Relaxed structures: Pm-3m SrHg(111) on P-3m1 Hf2N2S(0001)

3 cells of SrHg(111) on 7 of Hf2N2S(0001), with [1-21] along [5-4-10]; the film is strained by −2.3% and −2.3% in the plane and +1.8% along its normal. The learned potential PET-MAD placed the film on the substrate, for up to three pairs of terminations. DFT then relaxed up to 6 Å on each side of the interface, with the rest of the substrate held and the rest of the film rigid, and the same atoms of each slab alone.

The interface (56 Hf, 18 Hg, 56 N, 28 S and 18 Sr atoms), relaxed in r2SCAN+rVV10:
176
Lattice="-1.7854 9.2773 0 -7.1416 -6.1848 0 0 0 53.76" pbc="T T F"
N -7.142 -4.122 7.454
N -5.357 -1.029 7.454
N -1.786 -1.029 7.454
N -7.142 2.063 7.454
N -3.572 2.063 7.454
N -5.357 5.155 7.454
N -1.786 5.155 7.454
Hf -7.142 -2.061 7.987
Hf -3.572 -2.061 7.987
Hf -5.357 1.032 7.987
Hf -1.786 1.032 7.987
Hf -7.142 4.124 7.987
Hf -3.572 4.124 7.987
Hf -1.786 7.217 7.987
S -7.14 -6.182 9.882
S -5.355 -3.09 9.882
S -7.14 0.003 9.882
S -3.57 0.003 9.882
S -5.355 3.095 9.882
S -1.784 3.095 9.882
S -3.57 6.188 9.882
Hf -7.143 -4.123 11.767
Hf -5.357 -1.031 11.767
Hf -1.787 -1.031 11.767
Hf -7.143 2.062 11.767
Hf -3.572 2.062 11.767
Hf -5.357 5.154 11.767
Hf -1.787 5.154 11.767
N -7.142 -2.062 12.217
N -3.571 -2.062 12.217
N -5.356 1.031 12.217
N -1.785 1.031 12.217
N -7.142 4.123 12.217
N -3.571 4.123 12.217
N -1.785 7.216 12.217
N -7.142 -4.123 13.937
N -5.356 -1.031 13.937
N -1.785 -1.031 13.937
N -7.142 2.062 13.937
N -3.571 2.062 13.937
N -5.356 5.154 13.937
N -1.785 5.154 13.937
Hf -7.142 -2.062 14.382
Hf -3.571 -2.062 14.382
Hf -5.356 1.031 14.382
Hf -1.785 1.031 14.382
Hf -7.142 4.123 14.382
Hf -3.571 4.123 14.382
Hf -1.785 7.216 14.382
S -5.356 -3.092 16.274
S -7.142 0 16.274
S -3.571 0 16.274
S 0 0 16.274
S -5.356 3.092 16.274
S -1.785 3.092 16.274
S -3.571 6.185 16.274
Hf -7.142 -4.123 18.166
Hf -5.356 -1.031 18.166
Hf -1.785 -1.031 18.166
Hf -7.142 2.062 18.166
Hf -3.571 2.062 18.166
Hf -5.356 5.154 18.166
Hf -1.785 5.154 18.166
N -7.142 -2.062 18.611
N -3.571 -2.062 18.611
N -5.356 1.031 18.611
N -1.785 1.031 18.611
N -7.142 4.123 18.611
N -3.571 4.123 18.611
N -1.785 7.216 18.611
N -7.142 -4.123 20.331
N -5.356 -1.031 20.331
N -1.785 -1.031 20.331
N -7.142 2.062 20.331
N -3.571 2.062 20.331
N -5.356 5.154 20.331
N -1.785 5.154 20.331
Hf -7.142 -2.062 20.776
Hf -3.571 -2.062 20.776
Hf -5.356 1.031 20.776
Hf -1.785 1.031 20.776
Hf -7.142 4.123 20.776
Hf -3.571 4.123 20.776
Hf -1.785 7.216 20.776
S -5.356 -3.092 22.668
S -7.142 0 22.668
S -3.571 0 22.668
S 0 0 22.668
S -5.356 3.092 22.668
S -1.785 3.092 22.668
S -3.571 6.185 22.668
Hf -7.142 -4.123 24.559
Hf -5.356 -1.031 24.559
Hf -1.785 -1.031 24.559
Hf -7.142 2.062 24.559
Hf -3.571 2.062 24.559
Hf -5.356 5.154 24.559
Hf -1.785 5.154 24.559
N -7.142 -2.062 25.004
N -3.571 -2.062 25.004
N -5.356 1.031 25.004
N -1.785 1.031 25.004
N -7.142 4.123 25.004
N -3.571 4.123 25.004
N -1.785 7.216 25.004
N -7.146 -4.128 26.734
N -5.355 -1.037 26.735
N -1.787 -1.034 26.735
N -7.133 2.061 26.738
N -3.579 2.065 26.738
N -5.359 5.141 26.738
N -1.785 5.156 26.735
Hf -7.141 -2.061 27.143
Hf -3.568 -2.066 27.148
Hf -1.79 1.031 27.148
Hf -3.569 4.129 27.15
Hf -1.783 7.222 27.148
Hf -5.352 1.029 27.15
Hf -7.146 4.122 27.15
S -5.352 -3.127 29.077
S -7.12 0.021 29.078
S -3.574 0.019 29.085
S -8.912 3.08 29.086
S -1.818 3.099 29.074
S -3.593 6.173 29.085
S -5.359 3.088 29.212
Hf -7.139 -4.101 30.841
Hf -5.383 -1.042 30.84
Hf -1.768 5.133 30.833
Hf -1.789 -1.033 30.907
Hf -3.576 2.061 31.041
Hf -7.143 2.058 31.059
Hf -5.359 5.149 31.052
N -7.146 -2.063 31.447
N -3.593 -2.027 31.412
N -1.751 1.032 31.41
N -1.811 7.175 31.412
N -5.356 0.958 31.613
N -7.204 4.159 31.612
N -3.51 4.153 31.609
Hg -2.145 1.322 33.849
Hg -3.648 -2.533 33.855
Hg -8.531 1.257 33.857
Sr -5.897 -4.885 34.184
Sr -5.321 0.429 34.186
Sr -3.056 4.479 34.178
Hg -1.82 -1.011 35.652
Hg -7.143 -2.076 35.784
Hg -5.368 3.113 36.125
Sr -7.924 1.036 36.943
Sr -2.313 1.931 36.941
Sr -4.092 -2.942 36.954
Hg -6.433 -5.104 37.986
Hg -4.87 0.09 37.975
Hg -2.996 5.023 37.991
Sr -7.147 -2.053 39.281
Sr -1.791 -1.022 39.281
Sr -5.362 3.101 39.281
Hg -4.172 -3.084 40.442
Hg -7.743 1.039 40.442
Hg -2.386 2.07 40.442
Sr -6.552 -5.149 41.563
Sr -4.767 0.005 41.563
Sr -2.981 5.159 41.563
Hg -7.15 -2.057 42.796
Hg -1.793 -1.026 42.796
Hg -5.364 3.097 42.796
Sr -4.173 -3.089 43.858
Sr -7.743 1.034 43.858
Sr -2.387 2.065 43.858
Hg -6.552 -5.151 45.018
Hg -4.767 0.004 45.018
Hg -2.981 5.158 45.018
Sr -7.15 -2.059 46.289
Sr -1.793 -1.028 46.289
Sr -5.364 3.095 46.289

The strained slab of Pm-3m SrHg(111) alone (18 Hg and 18 Sr atoms), relaxed in r2SCAN+rVV10:
36
Lattice="-1.7854 9.2773 0 -7.1416 -6.1848 0 0 0 25.6" pbc="T T F"
Hg -3.716 -2.679 6.564
Hg -8.376 1.261 6.582
Hg -2.291 1.468 6.563
Sr -6.191 -4.829 7.22
Sr -5.249 0.169 7.208
Sr -2.887 4.687 7.219
Hg -1.816 -1.014 8.212
Hg -7.161 -2.061 8.773
Hg -5.369 3.111 8.769
Sr -4.069 -2.978 9.755
Sr -7.927 1.097 9.756
Sr -2.369 1.919 9.755
Hg -6.46 -5.06 10.75
Hg -4.897 0.05 10.729
Hg -2.964 5.032 10.75
Sr -7.162 -2.052 12.061
Sr -1.806 -1.021 12.061
Sr -5.377 3.102 12.061
Hg -4.187 -3.083 13.222
Hg -7.758 1.04 13.222
Hg -2.401 2.071 13.222
Sr -6.567 -5.148 14.343
Sr -4.782 0.006 14.343
Sr -2.997 5.16 14.343
Hg -7.165 -2.056 15.576
Hg -1.809 -1.025 15.576
Hg -5.379 3.098 15.576
Sr -4.188 -3.088 16.638
Sr -7.758 1.035 16.638
Sr -2.402 2.066 16.638
Hg -6.567 -5.149 17.799
Hg -4.782 0.005 17.799
Hg -2.996 5.159 17.799
Sr -7.165 -2.058 19.07
Sr -1.808 -1.027 19.07
Sr -5.379 3.096 19.07

The interface (56 Hf, 18 Hg, 56 N, 28 S and 18 Sr atoms), relaxed in r2SCAN+rVV10:
176
Lattice="-1.7854 9.2773 0 -7.1416 -6.1848 0 0 0 53.76" pbc="T T F"
N -7.142 -4.122 7.286
N -5.357 -1.029 7.286
N -1.786 -1.029 7.286
N -7.142 2.063 7.286
N -3.572 2.063 7.286
N -5.357 5.155 7.286
N -1.786 5.155 7.286
Hf -7.142 -2.061 7.819
Hf -3.572 -2.061 7.819
Hf -5.357 1.032 7.819
Hf -1.786 1.032 7.819
Hf -7.142 4.124 7.819
Hf -3.572 4.124 7.819
Hf -1.786 7.217 7.819
S -7.14 -6.182 9.713
S -5.355 -3.09 9.713
S -7.14 0.003 9.713
S -3.57 0.003 9.713
S -5.355 3.095 9.713
S -1.784 3.095 9.713
S -3.57 6.188 9.713
Hf -7.143 -4.123 11.598
Hf -5.357 -1.031 11.598
Hf -1.787 -1.031 11.598
Hf -7.143 2.062 11.598
Hf -3.572 2.062 11.598
Hf -5.357 5.154 11.598
Hf -1.787 5.154 11.598
N -7.142 -2.062 12.048
N -3.571 -2.062 12.048
N -5.356 1.031 12.048
N -1.785 1.031 12.048
N -7.142 4.123 12.048
N -3.571 4.123 12.048
N -1.785 7.216 12.048
N -7.142 -4.123 13.768
N -5.356 -1.031 13.768
N -1.785 -1.031 13.768
N -7.142 2.062 13.768
N -3.571 2.062 13.768
N -5.356 5.154 13.768
N -1.785 5.154 13.768
Hf -7.142 -2.062 14.213
Hf -3.571 -2.062 14.213
Hf -5.356 1.031 14.213
Hf -1.785 1.031 14.213
Hf -7.142 4.123 14.213
Hf -3.571 4.123 14.213
Hf -1.785 7.216 14.213
S -5.356 -3.092 16.105
S -7.142 0 16.105
S -3.571 0 16.105
S 0 0 16.105
S -5.356 3.092 16.105
S -1.785 3.092 16.105
S -3.571 6.185 16.105
Hf -7.142 -4.123 17.997
Hf -5.356 -1.031 17.997
Hf -1.785 -1.031 17.997
Hf -7.142 2.062 17.997
Hf -3.571 2.062 17.997
Hf -5.356 5.154 17.997
Hf -1.785 5.154 17.997
N -7.142 -2.062 18.442
N -3.571 -2.062 18.442
N -5.356 1.031 18.442
N -1.785 1.031 18.442
N -7.142 4.123 18.442
N -3.571 4.123 18.442
N -1.785 7.216 18.442
N -7.142 -4.123 20.162
N -5.356 -1.031 20.162
N -1.785 -1.031 20.162
N -7.142 2.062 20.162
N -3.571 2.062 20.162
N -5.356 5.154 20.162
N -1.785 5.154 20.162
Hf -7.142 -2.062 20.607
Hf -3.571 -2.062 20.607
Hf -5.356 1.031 20.607
Hf -1.785 1.031 20.607
Hf -7.142 4.123 20.607
Hf -3.571 4.123 20.607
Hf -1.785 7.216 20.607
S -5.356 -3.092 22.499
S -7.142 0 22.499
S -3.571 0 22.499
S 0 0 22.499
S -5.356 3.092 22.499
S -1.785 3.092 22.499
S -3.571 6.185 22.499
Hf -7.142 -4.123 24.391
Hf -5.356 -1.031 24.391
Hf -1.785 -1.031 24.391
Hf -7.142 2.062 24.391
Hf -3.571 2.062 24.391
Hf -5.356 5.154 24.391
Hf -1.785 5.154 24.391
N -7.142 -2.062 24.836
N -3.571 -2.062 24.836
N -5.356 1.031 24.836
N -1.785 1.031 24.836
N -7.142 4.123 24.836
N -3.571 4.123 24.836
N -1.785 7.216 24.836
N -7.152 -4.123 26.574
N -5.356 -1.033 26.58
N -1.788 -1.04 26.573
N -7.137 2.059 26.573
N -3.57 2.063 26.578
N -5.356 5.142 26.578
N -1.789 5.147 26.576
Hf -7.144 -2.056 26.96
Hf -3.566 -2.063 26.959
Hf -5.353 1.038 26.966
Hf -1.785 1.03 26.968
Hf -7.147 4.124 26.963
Hf -3.569 4.126 26.973
Hf -1.782 7.22 26.967
S -5.364 -3.132 28.902
S -7.183 0.022 28.93
S -3.536 0.048 28.936
S -0.002 0.002 28.929
S -5.336 3.073 29.012
S -1.824 3.113 29.022
S -3.572 6.159 28.97
Hf -5.34 -1.047 30.573
Hf -7.142 -4.075 30.718
Hf -1.805 -1.052 30.718
Hf -7.135 2.051 30.77
Hf -5.41 5.153 30.762
Hf -1.778 5.184 30.841
Hf -3.557 2.028 30.931
N -3.613 -2.065 31.301
N -7.084 -1.993 31.361
N -5.362 0.942 31.397
N -1.699 0.996 31.424
N -7.215 4.113 31.386
N -1.801 7.279 31.389
N -3.608 4.153 31.481
Sr -0.231 0.27 33.692
Sr -5.805 -0.556 33.756
Sr -3.889 4.474 34.01
Hg -3.288 1.387 35.127
Hg -5.126 -3.743 35.202
Hg -1.519 6.564 35.203
Sr -2.744 -1.665 36.319
Sr -0.941 3.459 36.311
Sr -6.28 2.44 36.355
Hg -0.327 0.372 37.298
Hg -5.693 -0.66 37.356
Hg -3.89 4.514 37.429
Sr -5.13 -3.734 38.608
Sr -3.332 1.415 38.6
Sr -1.551 6.586 38.611
Hg -2.761 -1.663 39.713
Hg -6.332 2.46 39.713
Hg -0.976 3.491 39.713
Sr -5.737 -0.633 40.874
Sr -0.381 0.398 40.874
Sr -3.952 4.521 40.874
Hg -5.139 -3.722 42.067
Hg -3.354 1.432 42.067
Hg -1.568 6.586 42.067
Sr -2.757 -1.661 43.122
Sr -6.328 2.462 43.122
Sr -0.972 3.493 43.122
Hg -5.736 -0.632 44.333
Hg -0.379 0.399 44.333
Hg -3.95 4.522 44.333
Sr -5.136 -3.721 45.529
Sr -3.35 1.433 45.529
Sr -1.565 6.587 45.529
Hg -2.757 -1.661 46.424
Hg -6.328 2.462 46.424
Hg -0.972 3.493 46.424

The strained slab of Pm-3m SrHg(111) alone (18 Hg and 18 Sr atoms), relaxed in r2SCAN+rVV10:
36
Lattice="-1.7854 9.2773 0 -7.1416 -6.1848 0 0 0 25.6" pbc="T T F"
Sr -5.715 -0.621 6.515
Sr -0.35 0.399 6.516
Sr -3.921 4.533 6.516
Hg -5.113 -3.719 7.787
Hg -3.328 1.434 7.789
Hg -1.544 6.587 7.804
Sr -2.733 -1.657 8.948
Sr -6.299 2.468 8.948
Sr -0.944 3.494 8.948
Hg -5.71 -0.625 10.002
Hg -0.352 0.403 10.006
Hg -3.92 4.529 10
Sr -5.111 -3.72 11.249
Sr -3.326 1.434 11.249
Sr -1.541 6.588 11.25
Hg -2.733 -1.657 12.374
Hg -6.303 2.466 12.374
Hg -0.947 3.497 12.374
Sr -5.708 -0.627 13.535
Sr -0.352 0.404 13.535
Sr -3.923 4.527 13.535
Hg -5.11 -3.716 14.728
Hg -3.325 1.438 14.728
Hg -1.539 6.592 14.728
Sr -2.729 -1.655 15.783
Sr -6.299 2.468 15.783
Sr -0.943 3.499 15.783
Hg -5.707 -0.626 16.995
Hg -0.351 0.405 16.995
Hg -3.922 4.528 16.995
Sr -5.107 -3.715 18.19
Sr -3.322 1.439 18.19
Sr -1.536 6.593 18.19
Hg -2.728 -1.655 19.085
Hg -6.299 2.468 19.085
Hg -0.943 3.499 19.085
